Relaxed structures from a DFT study of Br on Se's site in free-standing monolayer 1T-HfSe2

They can include metastable forms and reference structures, such as a clean host or a free molecule. Learned potentials proposed many of the starting structures, and made any amorphous part.

A slab (BrHf36Se71, charge +2, net moment 1 μB), relaxed in r2SCAN+rVV10:
108
Lattice="22.5286 0 0 -11.2643 19.5103 0 0 0 19" pbc="T T F"
Se 1.863 1.092 7.943
Se 5.642 1.089 7.948
Se 16.887 1.089 7.947
Se 20.668 1.093 7.941
Se 0.001 4.315 7.941
Se 3.808 4.366 7.911
Se 18.722 4.366 7.911
Se -1.888 7.594 7.945
Se 1.888 7.594 7.944
Se 0 10.845 7.95
Se 11.264 17.28 7.917
Se 9.391 1.086 7.959
Se 13.139 1.086 7.958
Se 7.52 4.342 7.958
Se 11.265 4.341 7.96
Se 15.009 4.341 7.958
Se 5.643 7.594 7.957
Se 9.391 7.591 7.966
Se 13.138 7.591 7.966
Se 16.887 7.594 7.957
Se -3.759 10.842 7.958
Se 3.76 10.842 7.958
Se 7.515 10.838 7.962
Se 11.265 10.837 7.968
Se 15.015 10.838 7.961
Se -5.633 14.087 7.961
Se -1.876 14.092 7.959
Se 1.877 14.091 7.959
Se 5.634 14.087 7.961
Se 9.387 14.081 7.963
Se 13.142 14.081 7.963
Se -7.51 17.33 7.951
Se -3.751 17.34 7.953
Se 0 17.341 7.959
Se 3.751 17.339 7.953
Se 7.511 17.329 7.95
Hf 1.995 3.322 9.39
Hf 20.533 3.319 9.39
Hf 11.264 19.38 9.392
Hf 5.68 3.247 9.523
Hf 16.847 3.248 9.523
Hf 9.399 3.252 9.519
Hf 13.128 3.252 9.519
Hf -3.775 6.548 9.522
Hf 0.002 6.514 9.48
Hf 3.779 6.549 9.522
Hf 7.522 6.51 9.527
Hf 11.265 6.507 9.529
Hf 15.009 6.51 9.527
Hf -5.639 9.767 9.519
Hf -1.873 9.766 9.505
Hf 1.873 9.766 9.504
Hf 5.64 9.768 9.52
Hf 9.391 9.754 9.53
Hf 13.139 9.755 9.53
Hf -7.503 12.997 9.523
Hf -3.751 13.01 9.517
Hf 0 13.011 9.519
Hf 3.751 13.009 9.518
Hf 7.505 12.998 9.523
Hf 11.264 12.996 9.532
Hf -9.36 16.221 9.529
Hf 9.361 16.222 9.529
Hf -5.621 16.258 9.51
Hf -1.873 16.256 9.519
Hf 1.873 16.256 9.519
Hf 5.621 16.256 9.51
Hf -7.501 19.506 9.487
Hf -3.747 19.501 9.508
Hf 0 19.506 9.516
Hf 3.748 19.501 9.507
Hf 7.5 19.505 9.485
Se 3.732 2.184 11.032
Se 18.797 2.183 11.031
Se -1.877 5.394 11.029
Se 1.878 5.395 11.029
Se -9.41 18.442 11.035
Se 9.41 18.441 11.034
Br -0.001 2.167 11.058
Se 7.512 2.162 11.079
Se 11.264 2.165 11.081
Se 15.017 2.162 11.079
Se 5.632 5.421 11.071
Se 9.388 5.417 11.083
Se 13.141 5.417 11.083
Se 16.897 5.42 11.071
Se -3.749 8.677 11.078
Se 0.001 8.659 11.058
Se 3.75 8.676 11.078
Se 7.508 8.674 11.084
Se 11.265 8.671 11.089
Se 15.022 8.674 11.084
Se -5.628 11.924 11.083
Se -1.876 11.919 11.075
Se 1.876 11.919 11.074
Se 5.629 11.924 11.083
Se 9.384 11.923 11.087
Se 13.146 11.923 11.086
Se -7.501 15.176 11.083
Se -3.755 15.177 11.076
Se 0 15.175 11.08
Se 3.756 15.177 11.077
Se 7.502 15.176 11.084
Se 11.265 15.175 11.078
Se -5.642 18.433 11.063
Se -1.88 18.427 11.075
Se 1.881 18.427 11.075
Se 5.643 18.434 11.062

A slab (BrHf36Se71, charge +1), relaxed in r2SCAN+rVV10:
108
Lattice="22.5286 0 0 -11.2643 19.5103 0 0 0 19" pbc="T T F"
Se 1.86 1.093 7.925
Se 5.641 1.094 7.937
Se 16.886 1.094 7.935
Se 20.667 1.093 7.924
Se 0 4.316 7.924
Se 3.811 4.368 7.901
Se 18.716 4.368 7.899
Se -1.892 7.591 7.935
Se 1.891 7.59 7.935
Se -0.001 10.841 7.936
Se -1.879 14.09 7.943
Se 1.878 14.09 7.942
Se -7.514 17.328 7.937
Se -3.754 17.341 7.937
Se -0.001 17.343 7.942
Se 3.753 17.341 7.935
Se 7.514 17.328 7.935
Se 11.264 17.277 7.903
Se 9.389 1.092 7.952
Se 13.137 1.093 7.951
Se 7.521 4.345 7.962
Se 11.264 4.346 7.967
Se 15.007 4.345 7.96
Se 5.646 7.592 7.961
Se 9.391 7.59 7.98
Se 13.136 7.59 7.979
Se 16.881 7.592 7.96
Se -3.765 10.838 7.951
Se 3.764 10.837 7.951
Se 7.518 10.834 7.967
Se 11.264 10.833 7.98
Se 15.01 10.834 7.967
Se -5.639 14.083 7.952
Se 5.638 14.083 7.951
Se 9.389 14.076 7.961
Se 13.138 14.076 7.962
Hf 1.995 3.323 9.369
Hf 20.529 3.321 9.368
Hf 11.264 19.375 9.37
Hf 5.681 3.245 9.519
Hf 16.843 3.247 9.517
Hf 9.399 3.252 9.52
Hf 13.126 3.251 9.519
Hf -3.776 6.55 9.518
Hf 0.001 6.513 9.465
Hf 3.778 6.55 9.519
Hf 7.521 6.509 9.537
Hf 11.265 6.508 9.542
Hf 15.008 6.51 9.536
Hf -5.64 9.767 9.519
Hf -1.873 9.766 9.491
Hf 1.872 9.765 9.491
Hf 5.639 9.768 9.52
Hf 9.39 9.753 9.542
Hf 13.137 9.754 9.542
Hf -7.503 12.996 9.52
Hf -3.751 13.01 9.502
Hf -0.001 13.011 9.499
Hf 3.749 13.009 9.501
Hf 7.503 12.996 9.519
Hf 11.264 12.995 9.537
Hf -9.359 16.218 9.52
Hf 9.357 16.219 9.519
Hf -5.622 16.258 9.493
Hf -1.874 16.256 9.5
Hf 1.873 16.256 9.499
Hf 5.62 16.257 9.491
Hf -7.503 19.506 9.467
Hf -3.748 19.5 9.493
Hf 0 19.505 9.502
Hf 3.748 19.5 9.491
Hf 7.501 19.506 9.465
Br 0 2.167 11.036
Se 3.725 2.181 11.016
Se 18.803 2.18 11.014
Se -1.875 5.388 11.014
Se 1.872 5.388 11.015
Se 0 8.655 11.043
Se -9.413 18.446 11.017
Se -5.646 18.434 11.044
Se 5.645 18.434 11.042
Se 9.411 18.446 11.016
Se 7.508 2.156 11.073
Se 11.264 2.158 11.076
Se 15.02 2.156 11.071
Se 5.625 5.416 11.069
Se 9.385 5.411 11.089
Se 13.142 5.411 11.089
Se 16.902 5.415 11.067
Se -3.744 8.675 11.071
Se 3.743 8.675 11.072
Se 7.502 8.674 11.089
Se 11.264 8.671 11.101
Se 15.026 8.674 11.089
Se -5.625 11.927 11.076
Se -1.874 11.92 11.057
Se 1.873 11.92 11.056
Se 5.624 11.927 11.075
Se 9.38 11.928 11.089
Se 13.147 11.927 11.089
Se -7.501 15.181 11.073
Se -3.756 15.179 11.058
Se 0 15.174 11.058
Se 3.755 15.179 11.056
Se 7.499 15.182 11.072
Se 11.264 15.182 11.069
Se -1.882 18.425 11.057
Se 1.881 18.424 11.056

A slab (BrHf36Se71, net moment 1 μB), relaxed in r2SCAN+rVV10:
108
Lattice="22.5286 0 0 -11.2643 19.5103 0 0 0 19" pbc="T T F"
Se 1.865 1.091 7.93
Se 5.645 1.091 7.94
Se 16.885 1.091 7.938
Se 20.665 1.091 7.929
Se 0.001 4.319 7.929
Se 3.811 4.368 7.893
Se 18.718 4.368 7.892
Se -1.89 7.594 7.938
Se 1.891 7.594 7.938
Se 0 10.842 7.939
Se -7.51 17.327 7.942
Se -3.752 17.34 7.94
Se 3.753 17.34 7.939
Se 7.511 17.327 7.94
Se 11.265 17.277 7.895
Se 9.392 1.09 7.957
Se 13.137 1.09 7.957
Se 7.523 4.346 7.962
Se 11.264 4.344 7.96
Se 15.006 4.346 7.961
Se 5.648 7.594 7.962
Se 9.392 7.591 7.979
Se 13.137 7.591 7.98
Se 16.881 7.594 7.962
Se -3.763 10.84 7.958
Se 3.763 10.84 7.958
Se 7.517 10.836 7.963
Se 11.265 10.835 7.982
Se 15.012 10.836 7.963
Se -5.636 14.083 7.96
Se -1.878 14.09 7.953
Se 1.878 14.09 7.953
Se 5.636 14.083 7.959
Se 9.39 14.074 7.965
Se 13.139 14.075 7.965
Se 0.001 17.342 7.953
Hf 2.002 3.324 9.375
Hf 20.527 3.323 9.372
Hf 11.266 19.368 9.374
Hf 5.683 3.247 9.519
Hf 16.844 3.246 9.517
Hf 9.401 3.253 9.521
Hf 13.127 3.252 9.521
Hf -3.778 6.549 9.518
Hf -0.001 6.511 9.468
Hf 3.777 6.549 9.518
Hf 7.52 6.51 9.535
Hf 11.264 6.509 9.541
Hf 15.007 6.51 9.536
Hf -5.64 9.768 9.523
Hf -1.873 9.764 9.498
Hf 1.874 9.763 9.498
Hf 5.641 9.768 9.523
Hf 9.391 9.753 9.543
Hf 13.138 9.753 9.543
Hf -7.503 12.995 9.525
Hf -3.75 13.009 9.511
Hf 0.001 13.009 9.51
Hf 3.751 13.009 9.511
Hf 7.504 12.995 9.524
Hf 11.264 12.994 9.54
Hf -9.359 16.216 9.522
Hf 9.357 16.218 9.521
Hf -5.622 16.257 9.501
Hf -1.874 16.256 9.51
Hf 1.874 16.256 9.51
Hf 5.622 16.257 9.501
Hf -7.501 19.505 9.471
Hf -3.747 19.501 9.499
Hf 0.002 19.505 9.509
Hf 3.75 19.501 9.499
Hf 7.504 19.506 9.47
Br 0.001 2.167 11.035
Se 3.73 2.181 11.019
Se 18.8 2.18 11.017
Se -1.875 5.39 11.017
Se 1.875 5.392 11.018
Se 0 8.654 11.048
Se -9.41 18.443 11.02
Se 5.647 18.435 11.049
Se 9.411 18.443 11.019
Se 7.508 2.159 11.082
Se 11.265 2.159 11.079
Se 15.021 2.158 11.082
Se 5.629 5.418 11.069
Se 9.386 5.413 11.089
Se 13.142 5.412 11.089
Se 16.9 5.417 11.068
Se -3.745 8.673 11.082
Se 3.746 8.674 11.082
Se 7.503 8.674 11.09
Se 11.264 8.67 11.108
Se 15.025 8.674 11.091
Se -5.624 11.927 11.082
Se -1.874 11.919 11.065
Se 1.875 11.919 11.065
Se 5.625 11.927 11.081
Se 9.381 11.926 11.092
Se 13.147 11.926 11.093
Se -7.502 15.181 11.086
Se -3.755 15.177 11.067
Se 0.001 15.174 11.074
Se 3.756 15.178 11.066
Se 7.503 15.181 11.085
Se 11.264 15.179 11.072
Se -5.645 18.434 11.05
Se -1.88 18.426 11.066
Se 1.881 18.426 11.065

A slab (BrHf36Se71, charge +1), relaxed in HSE06:
108
Lattice="22.623 0 0 -11.3115 19.5921 0 0 0 19" pbc="T T F"
Se 1.868 1.099 7.93
Se 5.666 1.098 7.938
Se 16.957 1.097 7.939
Se 20.755 1.098 7.931
Se 0 4.334 7.932
Se 3.827 4.386 7.902
Se 18.796 4.386 7.902
Se -1.898 7.623 7.94
Se 1.898 7.623 7.941
Se 0 10.886 7.943
Se -1.885 14.149 7.947
Se 1.886 14.149 7.948
Se 11.311 17.35 7.903
Se -7.545 17.401 7.939
Se -3.768 17.413 7.94
Se 0 17.415 7.947
Se 3.769 17.413 7.942
Se 7.544 17.401 7.94
Se 9.43 1.095 7.953
Se 13.194 1.095 7.954
Se 7.552 4.362 7.96
Se 11.312 4.362 7.964
Se 15.071 4.363 7.96
Se 5.669 7.624 7.961
Se 9.43 7.621 7.976
Se 13.193 7.621 7.976
Se 16.954 7.623 7.961
Se -3.778 10.883 7.954
Se 3.778 10.883 7.955
Se 7.548 10.88 7.965
Se 11.312 10.879 7.976
Se 15.075 10.88 7.964
Se -5.66 14.143 7.953
Se 5.66 14.143 7.955
Se 9.428 14.136 7.961
Se 13.194 14.136 7.96
Hf 2.009 3.337 9.375
Hf 20.613 3.337 9.375
Hf 11.312 19.451 9.375
Hf 5.708 3.259 9.52
Hf 9.44 3.265 9.519
Hf 13.181 3.265 9.52
Hf 16.913 3.261 9.52
Hf 0.001 6.539 9.473
Hf 7.553 6.536 9.536
Hf 11.312 6.535 9.538
Hf 15.071 6.537 9.537
Hf -3.793 6.579 9.52
Hf 3.794 6.579 9.521
Hf -5.663 9.809 9.52
Hf -1.88 9.806 9.499
Hf 1.88 9.806 9.499
Hf 5.663 9.809 9.521
Hf 9.43 9.793 9.539
Hf 13.193 9.794 9.539
Hf -7.534 13.049 9.519
Hf 7.534 13.049 9.521
Hf 11.311 13.048 9.536
Hf -3.766 13.064 9.506
Hf 0 13.065 9.507
Hf 3.766 13.064 9.507
Hf -9.397 16.284 9.52
Hf -5.644 16.326 9.496
Hf -1.881 16.324 9.506
Hf 1.881 16.324 9.506
Hf 5.644 16.326 9.498
Hf 9.396 16.285 9.521
Hf -7.533 19.588 9.47
Hf -3.763 19.581 9.496
Hf 0 19.586 9.505
Hf 3.764 19.581 9.497
Hf 7.533 19.588 9.471
Br 0 2.176 11.04
Se 3.743 2.19 11.02
Se 18.879 2.19 11.021
Se -1.884 5.411 11.021
Se 1.884 5.411 11.022
Se -9.452 18.521 11.021
Se -5.669 18.511 11.048
Se 5.669 18.511 11.05
Se 9.452 18.521 11.021
Se 7.54 2.166 11.075
Se 11.311 2.169 11.078
Se 15.082 2.166 11.076
Se 5.651 5.439 11.07
Se 9.426 5.434 11.088
Se 13.196 5.435 11.088
Se 16.972 5.439 11.07
Se -3.762 8.711 11.076
Se 0 8.691 11.051
Se 3.762 8.711 11.077
Se 7.536 8.711 11.089
Se 11.312 8.707 11.098
Se 15.088 8.711 11.089
Se -5.65 11.977 11.078
Se -1.883 11.97 11.064
Se 1.882 11.97 11.065
Se 5.65 11.976 11.079
Se 9.421 11.976 11.089
Se 13.203 11.976 11.088
Se -7.532 15.244 11.075
Se -3.772 15.242 11.063
Se 0 15.238 11.066
Se 3.772 15.242 11.064
Se 7.533 15.243 11.076
Se 11.312 15.243 11.07
Se -1.889 18.503 11.062
Se 1.889 18.503 11.063

A slab (BrHf36Se71, net moment 1 μB), relaxed in HSE06:
108
Lattice="22.623 0 0 -11.3115 19.5921 0 0 0 19" pbc="T T F"
Se 1.871 1.098 7.94
Se 5.667 1.097 7.944
Se 16.957 1.097 7.944
Se 20.753 1.098 7.94
Se 0.001 4.335 7.944
Se 3.826 4.385 7.9
Se 18.798 4.386 7.9
Se -1.897 7.623 7.947
Se 1.898 7.623 7.947
Se 0.001 10.886 7.944
Se -7.542 17.402 7.943
Se -3.768 17.414 7.942
Se 3.769 17.414 7.942
Se 7.543 17.403 7.943
Se 11.312 17.352 7.896
Se 9.43 1.094 7.959
Se 13.194 1.094 7.959
Se 7.552 4.363 7.964
Se 11.312 4.361 7.959
Se 15.072 4.363 7.964
Se 5.669 7.623 7.965
Se 9.43 7.62 7.975
Se 13.194 7.62 7.975
Se 16.955 7.623 7.964
Se -3.776 10.884 7.96
Se 3.777 10.884 7.96
Se 7.547 10.88 7.958
Se 11.312 10.88 7.974
Se 15.077 10.88 7.958
Se -5.658 14.143 7.958
Se -1.885 14.149 7.954
Se 1.886 14.149 7.955
Se 5.659 14.143 7.958
Se 9.429 14.135 7.961
Se 13.195 14.136 7.961
Se 0.001 17.415 7.954
Hf 2.012 3.339 9.388
Hf 20.61 3.338 9.388
Hf 11.313 19.447 9.384
Hf 5.708 3.261 9.525
Hf 9.44 3.267 9.523
Hf 13.182 3.266 9.523
Hf 16.915 3.262 9.524
Hf 0.001 6.538 9.481
Hf 7.553 6.536 9.537
Hf 11.312 6.536 9.538
Hf 15.071 6.537 9.537
Hf -3.793 6.577 9.526
Hf 3.795 6.577 9.526
Hf -5.664 9.808 9.523
Hf -1.881 9.804 9.506
Hf 1.882 9.804 9.506
Hf 5.665 9.808 9.524
Hf 9.431 9.793 9.537
Hf 13.193 9.794 9.537
Hf -7.535 13.049 9.521
Hf 7.536 13.049 9.521
Hf 11.312 13.049 9.533
Hf -3.766 13.063 9.512
Hf 0.001 13.064 9.513
Hf 3.767 13.063 9.512
Hf -9.398 16.284 9.521
Hf -5.646 16.326 9.502
Hf -1.882 16.325 9.512
Hf 1.883 16.325 9.512
Hf 5.647 16.325 9.503
Hf 9.398 16.285 9.52
Hf -7.533 19.588 9.477
Hf -3.764 19.584 9.503
Hf 0.001 19.588 9.512
Hf 3.766 19.584 9.503
Hf 7.535 19.588 9.477
Br 0.002 2.173 11.046
Se 3.747 2.189 11.029
Se 18.877 2.189 11.029
Se -1.884 5.413 11.03
Se 1.885 5.413 11.03
Se -9.45 18.518 11.026
Se 9.451 18.518 11.026
Se 7.541 2.168 11.088
Se 11.312 2.169 11.082
Se 15.083 2.168 11.088
Se 5.655 5.441 11.075
Se 9.427 5.436 11.09
Se 13.197 5.436 11.09
Se 16.969 5.441 11.075
Se -3.763 8.711 11.089
Se 0 8.691 11.058
Se 3.764 8.711 11.089
Se 7.538 8.711 11.09
Se 11.312 8.708 11.104
Se 15.087 8.711 11.089
Se -5.649 11.977 11.081
Se -1.883 11.97 11.07
Se 1.884 11.97 11.07
Se 5.65 11.977 11.081
Se 9.422 11.976 11.088
Se 13.202 11.976 11.087
Se -7.534 15.243 11.085
Se -3.772 15.241 11.068
Se 0.001 15.238 11.077
Se 3.773 15.241 11.069
Se 7.536 15.243 11.085
Se 11.312 15.24 11.071
Se -5.669 18.511 11.055
Se -1.888 18.503 11.069
Se 1.889 18.503 11.069
Se 5.671 18.511 11.055

A slab (BrHf36Se71, charge -1), relaxed in r2SCAN+rVV10:
108
Lattice="22.5286 0 0 -11.2643 19.5103 0 0 0 19" pbc="T T F"
Se 5.64 1.089 7.946
Se 3.803 4.365 7.887
Se 18.721 4.365 7.911
Se 1.884 7.595 7.943
Se -0.003 10.844 7.943
Se -3.754 17.341 7.946
Se 11.263 17.284 7.914
Se 1.859 1.089 7.954
Se 9.392 1.088 7.963
Se 13.141 1.09 7.974
Se 16.888 1.092 7.968
Se 20.663 1.091 7.966
Se -0.005 4.32 7.951
Se 7.522 4.346 7.957
Se 11.268 4.343 7.957
Se 15.011 4.346 7.979
Se -1.892 7.594 7.954
Se 5.646 7.595 7.955
Se 9.393 7.593 7.973
Se 13.142 7.591 7.984
Se 16.882 7.593 7.977
Se -3.763 10.842 7.97
Se 3.76 10.845 7.96
Se 7.516 10.842 7.956
Se 11.267 10.84 7.984
Se 15.014 10.839 7.965
Se -5.636 14.086 7.972
Se -1.88 14.092 7.965
Se 1.878 14.095 7.966
Se 5.635 14.091 7.973
Se 9.391 14.082 7.98
Se 13.138 14.079 7.979
Se -7.514 17.33 7.958
Se 0.001 17.345 7.967
Se 3.755 17.345 7.958
Se 7.511 17.334 7.969
Hf 2.002 3.326 9.391
Hf 20.526 3.325 9.409
Hf 11.263 19.366 9.411
Hf 3.759 -0.001 9.488
Hf 11.264 -0.002 9.523
Hf 18.768 -0.001 9.506
Hf 5.681 3.25 9.516
Hf 9.4 3.255 9.521
Hf 13.129 3.255 9.534
Hf 16.848 3.25 9.544
Hf -3.777 6.548 9.538
Hf 0 6.511 9.484
Hf 3.776 6.549 9.514
Hf 7.519 6.511 9.525
Hf 11.264 6.51 9.539
Hf 15.008 6.511 9.547
Hf -5.64 9.767 9.535
Hf -1.875 9.763 9.513
Hf 1.874 9.764 9.504
Hf 5.639 9.768 9.519
Hf 9.39 9.754 9.539
Hf 13.137 9.755 9.547
Hf -7.504 12.996 9.537
Hf -3.752 13.011 9.524
Hf 0 13.01 9.521
Hf 3.751 13.011 9.521
Hf 7.504 12.996 9.534
Hf 11.263 12.996 9.548
Hf -9.361 16.219 9.542
Hf 9.358 16.219 9.546
Hf -5.625 16.26 9.516
Hf -1.876 16.26 9.522
Hf 1.875 16.259 9.527
Hf 5.624 16.26 9.526
Hf -3.751 19.507 9.508
Hf 3.75 19.506 9.526
Se 3.734 2.185 11.03
Se -1.873 5.399 11.043
Se 1.88 5.398 11.028
Se -9.405 18.443 11.046
Br 0.003 2.174 11.066
Se 7.506 2.165 11.091
Se 11.26 2.163 11.087
Se 15.018 2.164 11.112
Se 18.797 2.184 11.052
Se 5.632 5.422 11.064
Se 9.383 5.417 11.085
Se 13.138 5.418 11.098
Se 16.896 5.424 11.09
Se -3.747 8.676 11.106
Se 0.002 8.657 11.06
Se 3.748 8.673 11.088
Se 7.503 8.672 11.084
Se 11.261 8.671 11.113
Se 15.022 8.676 11.101
Se -5.624 11.929 11.093
Se -1.876 11.922 11.078
Se 1.876 11.919 11.074
Se 5.623 11.924 11.085
Se 9.381 11.923 11.097
Se 13.145 11.926 11.101
Se -7.503 15.181 11.108
Se -3.756 15.179 11.079
Se -0.002 15.175 11.092
Se 3.754 15.175 11.084
Se 7.503 15.177 11.113
Se 11.265 15.174 11.092
Se -5.646 18.439 11.064
Se -1.883 18.43 11.076
Se 1.876 18.428 11.084
Se 5.644 18.435 11.08
Se 9.41 18.441 11.055

A slab (BrHf36Se71, charge -2, net moment 1 μB), relaxed in r2SCAN+rVV10:
108
Lattice="22.5286 0 0 -11.2643 19.5103 0 0 0 19" pbc="T T F"
Se 5.636 1.088 7.939
Se -0.005 4.316 7.95
Se 7.518 4.343 7.949
Se 3.799 4.363 7.893
Se 18.722 4.362 7.912
Se -1.892 7.59 7.947
Se 1.882 7.591 7.937
Se -0.003 10.842 7.94
Se -3.756 17.34 7.944
Se 11.259 17.286 7.918
Se 1.856 1.09 7.954
Se 9.39 1.087 7.955
Se 13.142 1.087 7.96
Se 16.891 1.09 7.964
Se 20.663 1.091 7.961
Se 11.266 4.341 7.951
Se 15.012 4.343 7.966
Se 5.642 7.594 7.951
Se 9.391 7.592 7.96
Se 13.14 7.591 7.97
Se 16.884 7.59 7.96
Se -3.763 10.839 7.956
Se 3.759 10.844 7.954
Se 7.514 10.842 7.955
Se 11.264 10.841 7.972
Se 15.012 10.838 7.957
Se -5.638 14.087 7.961
Se -1.88 14.091 7.95
Se 1.878 14.094 7.958
Se 5.635 14.092 7.965
Se 9.388 14.084 7.975
Se 13.136 14.082 7.967
Se -7.516 17.331 7.952
Se 0.001 17.343 7.956
Se 3.756 17.344 7.956
Se 7.512 17.335 7.966
Hf 2 3.323 9.398
Hf 20.528 3.324 9.411
Hf 11.265 19.369 9.415
Hf 18.769 -0.001 9.508
Hf 5.679 3.249 9.515
Hf 9.4 3.254 9.514
Hf 13.129 3.253 9.525
Hf 16.848 3.251 9.539
Hf -3.778 6.547 9.53
Hf -0.002 6.51 9.485
Hf 3.775 6.547 9.515
Hf 7.518 6.509 9.52
Hf 11.264 6.508 9.528
Hf 15.008 6.51 9.535
Hf -5.639 9.766 9.523
Hf -1.876 9.761 9.505
Hf 1.873 9.762 9.501
Hf 5.639 9.767 9.516
Hf 9.39 9.753 9.531
Hf 13.138 9.754 9.534
Hf -7.504 12.995 9.527
Hf -3.753 13.009 9.514
Hf -0.002 13.009 9.513
Hf 3.75 13.01 9.517
Hf 7.504 12.997 9.53
Hf 11.264 12.996 9.542
Hf -9.361 16.218 9.538
Hf 9.36 16.221 9.545
Hf -5.626 16.259 9.51
Hf -1.876 16.258 9.514
Hf 1.875 16.259 9.521
Hf 5.625 16.26 9.524
Hf -7.505 19.508 9.489
Hf -3.752 19.506 9.503
Hf 0 19.508 9.515
Hf 3.751 19.506 9.52
Se 3.736 2.185 11.037
Se -1.876 5.399 11.048
Se 1.881 5.397 11.034
Br 0.003 2.173 11.069
Se 7.509 2.164 11.083
Se 11.26 2.164 11.082
Se 15.016 2.164 11.102
Se 18.796 2.185 11.056
Se 5.633 5.422 11.069
Se 9.385 5.416 11.079
Se 13.138 5.417 11.092
Se 16.895 5.424 11.086
Se -3.747 8.678 11.093
Se 0.001 8.659 11.061
Se 3.749 8.674 11.083
Se 7.504 8.672 11.082
Se 11.263 8.67 11.099
Se 15.022 8.676 11.092
Se -5.624 11.927 11.089
Se -1.876 11.921 11.071
Se 1.874 11.919 11.074
Se 5.624 11.923 11.084
Se 9.382 11.921 11.097
Se 13.148 11.922 11.094
Se -7.5 15.178 11.098
Se -3.755 15.178 11.075
Se -0.002 15.174 11.081
Se 3.752 15.175 11.083
Se 7.502 15.176 11.107
Se 11.266 15.173 11.094
Se -9.405 18.442 11.053
Se -5.642 18.435 11.063
Se -1.882 18.428 11.075
Se 1.876 18.427 11.079
Se 5.642 18.435 11.084
Se 9.411 18.441 11.059

A slab (BrHf36Se71, charge +1), relaxed in rev-vdW-DF2:
108
Lattice="22.4991 0 0 -11.2495 19.4848 0 0 0 19" pbc="T T F"
Se 1.859 1.091 7.905
Se 5.636 1.094 7.916
Se 9.378 1.092 7.931
Se 13.12 1.092 7.93
Se 16.863 1.094 7.914
Se 20.641 1.091 7.904
Se 0.001 4.31 7.904
Se 7.512 4.34 7.944
Se 11.249 4.341 7.947
Se 14.987 4.341 7.942
Se 3.813 4.365 7.882
Se 18.686 4.366 7.88
Se -1.892 7.581 7.914
Se 1.891 7.58 7.914
Se 5.64 7.582 7.943
Se 16.858 7.582 7.942
Se -3.761 10.823 7.93
Se 0 10.826 7.913
Se 3.761 10.822 7.93
Se 7.509 10.818 7.947
Se 14.99 10.819 7.947
Se -5.632 14.063 7.931
Se -1.876 14.071 7.92
Se 1.875 14.071 7.919
Se 5.632 14.063 7.93
Se 9.378 14.056 7.943
Se 13.121 14.056 7.944
Se 11.25 17.247 7.883
Se -7.504 17.303 7.916
Se -3.748 17.318 7.914
Se 0 17.32 7.919
Se 3.748 17.318 7.912
Se 7.505 17.303 7.914
Se 9.38 7.58 7.963
Se 13.119 7.58 7.963
Se 11.25 10.818 7.963
Hf 2 3.322 9.363
Hf 20.496 3.32 9.362
Hf 11.25 19.342 9.364
Hf 5.678 3.24 9.521
Hf 9.389 3.247 9.518
Hf 13.108 3.247 9.518
Hf 16.817 3.242 9.519
Hf -3.772 6.545 9.519
Hf 0.001 6.502 9.46
Hf 3.775 6.545 9.52
Hf 7.512 6.501 9.539
Hf 11.251 6.5 9.543
Hf 14.988 6.502 9.538
Hf 9.379 9.739 9.544
Hf 13.12 9.74 9.543
Hf -5.633 9.756 9.518
Hf -1.869 9.752 9.486
Hf 1.868 9.752 9.486
Hf 5.633 9.756 9.519
Hf -7.492 12.977 9.519
Hf -3.744 12.993 9.497
Hf 0 12.993 9.495
Hf 3.744 12.992 9.496
Hf 7.493 12.977 9.518
Hf 11.249 12.977 9.539
Hf -9.343 16.193 9.522
Hf -5.613 16.238 9.488
Hf -1.871 16.234 9.496
Hf 1.871 16.234 9.495
Hf 5.612 16.237 9.486
Hf 9.342 16.194 9.521
Hf -7.494 19.481 9.462
Hf -3.744 19.473 9.488
Hf 0 19.477 9.496
Hf 3.745 19.473 9.485
Hf 7.493 19.481 9.46
Br 0 2.164 11.043
Se 3.721 2.177 11.031
Se 18.778 2.176 11.029
Se -1.871 5.381 11.029
Se 1.87 5.381 11.03
Se -9.399 18.421 11.032
Se 9.398 18.421 11.03
Se 7.5 2.15 11.09
Se 11.25 2.153 11.092
Se 15 2.15 11.088
Se 5.619 5.409 11.087
Se 9.375 5.403 11.108
Se 13.125 5.403 11.107
Se 16.879 5.409 11.085
Se 0 8.644 11.056
Se -3.737 8.666 11.088
Se 3.737 8.666 11.089
Se 7.492 8.664 11.107
Se 11.25 8.659 11.12
Se 15.008 8.664 11.107
Se -5.615 11.912 11.092
Se -1.871 11.904 11.07
Se 1.871 11.905 11.069
Se 5.615 11.912 11.091
Se 9.367 11.912 11.107
Se 13.132 11.911 11.108
Se -7.487 15.161 11.09
Se -3.749 15.158 11.071
Se 0 15.154 11.072
Se 3.75 15.158 11.069
Se 7.487 15.162 11.089
Se 11.249 15.16 11.088
Se -5.638 18.409 11.058
Se -1.878 18.4 11.071
Se 1.879 18.4 11.069
Se 5.637 18.409 11.055
